Relaxed structures from a DFT study of these cases:
- As in place of one Si atom in the top plane of the Ni/Si-terminated NiSi(010) surface; axes b < a < c
- As in place of one Si atom 1.6 Å below the Ni/Si-terminated NiSi(010) surface; axes b < a < c
- As in place of one Si atom 3.3 Å below the Ni/Si-terminated NiSi(010) surface; axes b < a < c
- As in place of one Si atom 5.0 Å below the Ni/Si-terminated NiSi(010) surface; axes b < a < c

They can include metastable forms, forms that only their symmetry keeps from distorting, and reference structures, such as a clean host or a free molecule. Many lattices were held, and may come from another functional. Learned potentials proposed many of the starting structures, and made any amorphous part.

A slab (1 As, 28 Ni and 27 Si atoms), relaxed in rev-vdW-DF2 with the first 16 atoms held:
56
Lattice="7.6088 0 0 -0.6272 7.5829 0 0 0 23.6" pbc="T T F"
Ni 6.301 1.15 5.5
Ni 0.941 2.583 5.5
Si 3.208 2.787 5.5
Si 6.317 3.427 5.5
Ni 2.183 4.942 5.5
Ni 4.431 6.374 5.5
Si 6.699 6.578 5.5
Si 2.199 7.218 5.5
Si 4.782 0.365 7.181
Si 0.283 1.005 7.181
Ni 2.55 1.209 7.181
Ni 4.799 2.641 7.181
Si 0.664 4.156 7.181
Si 3.774 4.796 7.181
Ni 6.041 5 7.181
Ni 0.681 6.433 7.181
Si 3.198 2.786 8.843
Si 6.322 3.413 8.835
Si 6.682 6.588 8.829
Si 2.208 7.21 8.837
Ni 6.289 1.142 8.871
Ni 0.931 2.571 8.876
Ni 2.176 4.932 8.873
Ni 4.42 6.364 8.872
Si 4.766 0.371 10.527
Si 0.285 0.984 10.527
Ni 2.555 1.204 10.529
Ni 4.803 2.649 10.533
Si 0.642 4.156 10.524
Si 3.782 4.774 10.524
Ni 6.05 5.002 10.508
Ni 0.68 6.438 10.499
Ni 6.301 1.143 12.188
Ni 0.93 2.577 12.186
Si 3.192 2.789 12.2
Si 6.322 3.433 12.216
Ni 2.172 4.932 12.168
Ni 4.434 6.362 12.163
Si 6.705 6.572 12.2
Si 2.191 7.197 12.203
Si 4.787 0.361 13.846
Si 0.291 0.957 13.875
Ni 2.559 1.19 13.864
Ni 4.783 2.643 13.856
Si 0.676 4.173 13.873
Si 3.804 4.799 13.852
Ni 6.069 5.004 13.885
Ni 0.677 6.445 13.888
Ni 6.272 1.105 15.382
Ni 0.922 2.539 15.385
Ni 2.196 4.927 15.398
Ni 4.417 6.359 15.409
Si 3.17 2.861 15.491
Si 6.395 3.359 15.469
Si 2.302 7.197 15.501
As 6.718 6.6 15.805

A slab (1 As, 28 Ni and 27 Si atoms), relaxed in rev-vdW-DF2 with the first 16 atoms held:
56
Lattice="7.6088 0 0 -0.6272 7.5829 0 0 0 23.6" pbc="T T F"
Ni 6.301 1.15 5.5
Ni 0.941 2.583 5.5
Si 3.208 2.787 5.5
Si 6.317 3.427 5.5
Ni 2.183 4.942 5.5
Ni 4.431 6.374 5.5
Si 6.699 6.578 5.5
Si 2.199 7.218 5.5
Si 4.782 0.365 7.181
Si 0.283 1.005 7.181
Ni 2.55 1.209 7.181
Ni 4.799 2.641 7.181
Si 0.664 4.156 7.181
Si 3.774 4.796 7.181
Ni 6.041 5 7.181
Ni 0.681 6.433 7.181
Si 3.2 2.788 8.841
Si 6.321 3.415 8.839
Si 6.68 6.585 8.829
Si 2.208 7.211 8.84
Ni 6.292 1.142 8.87
Ni 0.933 2.575 8.876
Ni 2.176 4.93 8.875
Ni 4.419 6.361 8.869
Si 4.761 0.365 10.524
Si 0.292 0.985 10.524
Ni 2.56 1.215 10.533
Ni 4.801 2.647 10.532
Si 0.648 4.155 10.534
Si 3.779 4.777 10.533
Ni 6.048 5 10.516
Ni 0.677 6.432 10.5
Ni 6.317 1.145 12.161
Ni 0.939 2.576 12.194
Si 3.202 2.801 12.22
Si 6.324 3.427 12.207
Ni 2.179 4.933 12.194
Ni 4.427 6.35 12.169
Si 6.703 6.567 12.204
Si 2.161 7.197 12.186
As 4.811 0.377 13.931
Si 0.299 0.996 13.887
Ni 2.544 1.188 13.882
Ni 4.79 2.69 13.9
Si 0.667 4.158 13.89
Si 3.786 4.814 13.902
Ni 6.06 4.993 13.884
Ni 0.674 6.436 13.887
Ni 0.919 2.559 15.443
Ni 2.155 4.917 15.441
Ni 6.35 1.144 15.491
Si 3.162 2.862 15.537
Ni 4.42 6.316 15.511
Si 6.401 3.427 15.559
Si 6.698 6.624 15.586
Si 2.214 7.182 15.601

A slab (1 As, 28 Ni and 27 Si atoms), relaxed in rev-vdW-DF2 with the first 16 atoms held:
56
Lattice="7.6088 0 0 -0.6272 7.5829 0 0 0 23.6" pbc="T T F"
Ni 6.301 1.15 5.5
Ni 0.941 2.583 5.5
Si 3.208 2.787 5.5
Si 6.317 3.427 5.5
Ni 2.183 4.942 5.5
Ni 4.431 6.374 5.5
Si 6.699 6.578 5.5
Si 2.199 7.218 5.5
Si 4.782 0.365 7.181
Si 0.283 1.005 7.181
Ni 2.55 1.209 7.181
Ni 4.799 2.641 7.181
Si 0.664 4.156 7.181
Si 3.774 4.796 7.181
Ni 6.041 5 7.181
Ni 0.681 6.433 7.181
Si 3.185 2.78 8.834
Si 6.32 3.411 8.834
Si 6.7 6.579 8.846
Ni 6.293 1.133 8.874
Ni 0.927 2.573 8.882
Ni 2.169 4.938 8.861
Ni 4.424 6.364 8.864
Si 2.197 7.218 8.85
Si 4.753 0.353 10.529
Si 0.293 0.996 10.528
Ni 4.779 2.636 10.498
Si 0.644 4.191 10.514
Si 3.765 4.744 10.497
Ni 6.046 4.993 10.498
Ni 2.562 1.211 10.557
Ni 0.7 6.463 10.553
Ni 6.268 1.163 12.117
Ni 0.93 2.61 12.132
Ni 4.413 6.274 12.08
Si 6.262 3.413 12.183
Ni 2.182 4.928 12.181
Si 6.642 6.646 12.167
Si 3.234 2.785 12.26
Si 2.32 7.222 12.271
Si 0.58 4.231 13.742
Si 0.188 1.051 13.844
Ni 2.48 1.205 13.813
Ni 5.995 5.083 13.784
Ni 0.594 6.498 13.845
Ni 4.81 2.677 13.929
Si 3.77 4.965 13.957
Ni 4.38 7.556 14.134
Si 2.447 7.041 15.214
Ni 0.836 2.655 15.288
Ni 2.036 4.883 15.342
Si 6.33 6.765 15.334
Si 3.049 2.869 15.398
Ni 6.367 1.374 15.599
Si 6.432 3.643 15.555
As 4.295 1.143 16.531

A slab (1 As, 28 Ni and 27 Si atoms), relaxed in rev-vdW-DF2 with the first 16 atoms held:
56
Lattice="7.6088 0 0 -0.6272 7.5829 0 0 0 23.6" pbc="T T F"
Ni 6.301 1.15 5.5
Ni 0.941 2.583 5.5
Si 3.208 2.787 5.5
Si 6.317 3.427 5.5
Ni 2.183 4.942 5.5
Ni 4.431 6.374 5.5
Si 6.699 6.578 5.5
Si 2.199 7.218 5.5
Si 4.782 0.365 7.181
Si 0.283 1.005 7.181
Ni 2.55 1.209 7.181
Ni 4.799 2.641 7.181
Si 0.664 4.156 7.181
Si 3.774 4.796 7.181
Ni 6.041 5 7.181
Ni 0.681 6.433 7.181
Si 3.197 2.792 8.834
Si 6.32 3.42 8.842
Si 6.694 6.578 8.845
Si 2.206 7.197 8.833
Ni 6.294 1.14 8.869
Ni 0.928 2.572 8.88
Ni 2.17 4.926 8.885
Ni 4.429 6.368 8.866
Si 4.777 0.36 10.533
Si 0.275 0.977 10.532
Ni 2.551 1.18 10.497
Ni 4.82 2.648 10.503
Si 0.63 4.162 10.535
Si 3.783 4.815 10.518
Ni 6.046 5.003 10.54
Ni 0.68 6.437 10.54
Ni 6.296 1.136 12.207
Ni 0.891 2.575 12.193
As 3.191 2.761 12.231
Si 6.314 3.417 12.23
Ni 2.176 4.952 12.198
Ni 4.427 6.363 12.201
Si 6.695 6.583 12.229
Si 2.205 7.211 12.234
Si 4.806 0.35 13.921
Si 0.286 1.002 13.916
Ni 4.801 2.644 13.944
Si 0.651 4.167 13.905
Si 3.783 4.845 13.938
Ni 6.043 4.992 13.893
Ni 0.67 6.438 13.898
Ni 2.565 1.166 13.961
Ni 6.289 1.12 15.47
Ni 0.92 2.565 15.452
Ni 2.152 4.912 15.459
Ni 4.421 6.359 15.503
Si 3.176 2.866 15.586
Si 6.387 3.401 15.551
Si 6.679 6.636 15.563
Si 2.27 7.172 15.581

A slab (1 As, 28 Ni and 27 Si atoms), relaxed in rev-vdW-DF2 with the first 16 atoms held:
56
Lattice="7.6088 0 0 -0.6272 7.5829 0 0 0 23.6" pbc="T T F"
Ni 6.301 1.15 5.5
Ni 0.941 2.583 5.5
Si 3.208 2.787 5.5
Si 6.317 3.427 5.5
Ni 2.183 4.942 5.5
Ni 4.431 6.374 5.5
Si 6.699 6.578 5.5
Si 2.199 7.218 5.5
Si 4.782 0.365 7.181
Si 0.283 1.005 7.181
Ni 2.55 1.209 7.181
Ni 4.799 2.641 7.181
Si 0.664 4.156 7.181
Si 3.774 4.796 7.181
Ni 6.041 5 7.181
Ni 0.681 6.433 7.181
Si 3.207 2.778 8.85
Si 6.281 3.412 8.831
Si 6.684 6.592 8.844
Si 2.206 7.218 8.844
Ni 6.291 1.143 8.886
Ni 0.933 2.552 8.854
Ni 2.199 4.939 8.851
Ni 4.423 6.368 8.886
Si 4.759 0.366 10.546
Si 0.284 0.983 10.547
Ni 2.558 1.207 10.547
Ni 4.801 2.647 10.545
Ni 6.029 5.003 10.547
Ni 0.678 6.474 10.545
As 0.668 4.165 10.552
Si 3.777 4.78 10.552
Ni 6.292 1.145 12.204
Ni 0.935 2.553 12.246
Si 3.21 2.774 12.247
Ni 4.426 6.37 12.206
Si 6.688 6.595 12.243
Si 2.205 7.22 12.248
Si 6.275 3.41 12.263
Ni 2.203 4.94 12.258
Si 4.791 0.368 13.914
Si 0.284 1.011 13.918
Ni 2.557 1.195 13.921
Ni 4.781 2.642 13.931
Si 0.659 4.159 13.933
Si 3.791 4.799 13.927
Ni 6.054 4.995 13.901
Ni 0.67 6.442 13.911
Ni 6.281 1.128 15.468
Ni 0.911 2.559 15.478
Ni 2.164 4.921 15.463
Ni 4.415 6.355 15.466
Si 3.161 2.854 15.563
Si 6.378 3.406 15.571
Si 6.667 6.648 15.558
Si 2.274 7.188 15.56
